Relaxed structures: P63/mmc La(0001) on P63/mcm Zr5Al3C(10-10)

11 cells of La(0001) on 3 of Zr5Al3C(10-10), with [5-4-10] along [1-213]; the film is strained by +3.5% and +0.9% in the plane and −2.2% along its normal. The learned potential PET-MAD placed the film on the substrate, for up to three pairs of terminations. DFT then relaxed up to 6 Å on each side of the interface, with the rest of the substrate held and the rest of the film rigid, and the same atoms of each slab alone.

The interface (Al36C12La44Zr60), relaxed in r2SCAN+rVV10:
152
Lattice="5.6168 8.2969 0 -11.2337 8.2969 0 0 0 38.4" pbc="T T F"
Al 1.403 2.499 7.339
Al -7.023 5.797 7.344
Al -1.407 5.797 7.344
Al -4.214 10.796 7.339
Al 1.403 10.796 7.339
Al -7.023 14.094 7.344
Zr -11.227 8.296 7.841
Zr -8.427 8.298 7.837
Zr -5.61 8.296 7.841
Zr -2.811 8.298 7.837
Zr 0.007 8.296 7.841
Zr 2.806 8.298 7.837
Zr -1.401 3.215 8.661
Zr -4.207 5.079 8.661
Zr 1.41 5.079 8.661
Zr -7.018 11.512 8.661
Zr -1.401 11.512 8.661
Zr -4.207 13.376 8.661
Zr 1.406 2.278 10.21
C -2.807 4.147 10.241
C 0.001 4.146 10.242
Zr -7.017 6.014 10.211
Zr -1.4 6.014 10.211
Al -9.827 7.496 10.204
Al -4.21 7.496 10.204
Al 1.407 7.496 10.204
Al -7.022 9.095 10.201
Al -1.405 9.095 10.201
Al 4.211 9.095 10.201
Zr -4.21 10.575 10.21
Zr 1.406 10.575 10.21
C -8.424 12.444 10.241
C -5.616 12.443 10.242
C -2.807 12.443 10.241
C 0.001 12.443 10.242
Zr -7.017 14.31 10.211
Zr -1.403 3.213 11.834
Zr -4.21 5.08 11.835
Zr 1.407 5.08 11.835
Zr -7.02 11.51 11.834
Zr -1.403 11.51 11.834
Zr -4.21 13.377 11.835
Zr 0 0 12.603
Zr -8.425 8.297 12.603
Zr -5.617 8.297 12.603
Zr -2.808 8.297 12.603
Zr 0 8.297 12.603
Zr 2.808 8.297 12.603
Al 1.404 2.486 13.087
Al -7.021 5.811 13.087
Al -1.404 5.811 13.087
Al -4.213 10.783 13.087
Al 1.404 10.783 13.087
Al -7.021 14.107 13.087
Al -1.404 1.662 14.514
Al -4.213 6.635 14.514
Al 1.404 6.635 14.514
Al -7.021 9.959 14.514
Al -1.404 9.959 14.514
Al -4.213 14.932 14.514
Zr -5.617 4.148 14.998
Zr -2.808 4.148 14.998
Zr 0 4.148 14.998
Zr 2.808 4.148 14.998
Zr -5.617 12.445 14.998
Zr -2.808 12.445 14.998
Zr -7.019 7.37 15.766
Zr -1.41 7.361 15.796
Zr 4.217 7.354 15.772
Zr -9.836 9.238 15.772
Zr -4.203 9.235 15.793
Zr 1.404 9.224 15.772
Zr -1.402 1.857 17.393
Al -4.128 3.33 17.378
Al 1.383 3.382 17.435
Al -1.389 4.924 17.442
Zr -4.212 6.431 17.402
Zr 1.399 6.422 17.38
C -8.428 8.312 17.368
C -5.617 8.303 17.382
C -2.809 8.303 17.426
C 0 8.295 17.39
C 2.805 8.274 17.376
C 5.614 8.294 17.384
Zr -7.016 10.169 17.38
Zr -1.4 10.175 17.412
Al -4.23 11.663 17.427
Al -7.018 13.21 17.434
Al -1.482 13.271 17.369
Zr -4.218 14.733 17.391
Zr 4.204 7.347 18.913
Zr -7.033 7.359 18.909
Zr -9.82 9.235 18.912
Zr 1.416 9.241 18.922
Zr -1.384 7.386 18.963
Zr -4.226 9.224 18.964
Zr -5.621 4.177 19.634
Zr -2.782 12.486 19.848
Zr -2.849 4.109 19.879
Zr -0.06 4.108 19.93
Zr 2.798 4.132 19.879
Zr -5.567 12.457 19.898
Al -1.434 1.554 20.339
Al 1.353 6.633 20.295
Al -6.979 9.932 20.292
Al -4.336 6.672 20.374
Al -1.282 9.953 20.409
Al -4.182 15.02 20.364
La 4.171 6.932 22.222
La -9.867 9.605 22.206
La -1.815 6.698 22.255
La -6.93 7.383 22.278
La 1.227 9.133 22.288
La -3.852 9.805 22.275
La -5.516 4.195 22.669
La -6.938 11.609 23.004
La -3.688 13.304 23.046
La -1.83 3.059 23.095
La 1.224 5.066 23.09
La -0.949 10.202 25.181
La -4.027 7.746 25.261
La -4.863 15.595 25.428
La 2.919 8.704 25.523
La -7.472 9.339 25.531
La -3.369 4.279 25.608
La -0.269 6.613 25.569
La -4.428 11.477 25.622
La 0.384 2.699 25.662
La -6.94 5.608 25.662
La -7.78 13.326 25.695
La -1.949 2.538 28.547
La 1.115 4.8 28.547
La -2.459 6.309 28.547
La 4.179 7.063 28.547
La -6.034 7.817 28.547
La 0.604 8.572 28.547
La -9.608 9.326 28.547
La -2.97 10.08 28.547
La -6.544 11.589 28.547
La 0.094 12.343 28.547
La -3.481 13.851 28.547
La -0.606 0.78 31.267
La -1.116 4.551 31.267
La -4.691 6.06 31.267
La 1.948 6.814 31.267
La -8.265 7.568 31.267
La -1.627 8.323 31.267
La -5.201 9.831 31.267
La 1.437 10.585 31.267
La -8.775 11.34 31.267
La -2.137 12.094 31.267
La -5.712 13.603 31.267

The strained slab of P63/mmc La(0001) alone (La44), relaxed in r2SCAN+rVV10:
44
Lattice="5.6168 8.2969 0 -11.2337 8.2969 0 0 0 21.6" pbc="T T F"
La -2.063 2.506 6.495
La 1 4.765 6.496
La -2.579 6.279 6.501
La 4.061 7.034 6.495
La -6.147 7.784 6.489
La 0.492 8.541 6.497
La -9.725 9.296 6.5
La -3.09 10.046 6.501
La -6.658 11.561 6.495
La -0.02 12.316 6.493
La -3.596 13.819 6.5
La 0.164 2.696 9.295
La -3.409 4.207 9.293
La 3.228 4.96 9.293
La -6.985 5.713 9.292
La -0.346 6.468 9.291
La -3.921 7.976 9.3
La 2.718 8.73 9.294
La -7.495 9.486 9.289
La -0.858 10.239 9.289
La -4.432 11.747 9.295
La -4.942 15.519 9.294
La -1.995 2.593 12.348
La 1.068 4.856 12.348
La -2.506 6.364 12.348
La 4.132 7.118 12.348
La -6.08 7.873 12.348
La 0.558 8.627 12.348
La -9.655 9.381 12.348
La -3.017 10.136 12.348
La -6.591 11.644 12.348
La 0.047 12.398 12.348
La -3.527 13.907 12.348
La -0.652 0.835 15.068
La -1.163 4.607 15.068
La -4.737 6.115 15.068
La 1.901 6.869 15.068
La -8.312 7.624 15.068
La -1.674 8.378 15.068
La -5.248 9.887 15.068
La 1.39 10.641 15.068
La -8.822 11.395 15.068
La -2.184 12.149 15.068
La -5.758 13.658 15.068
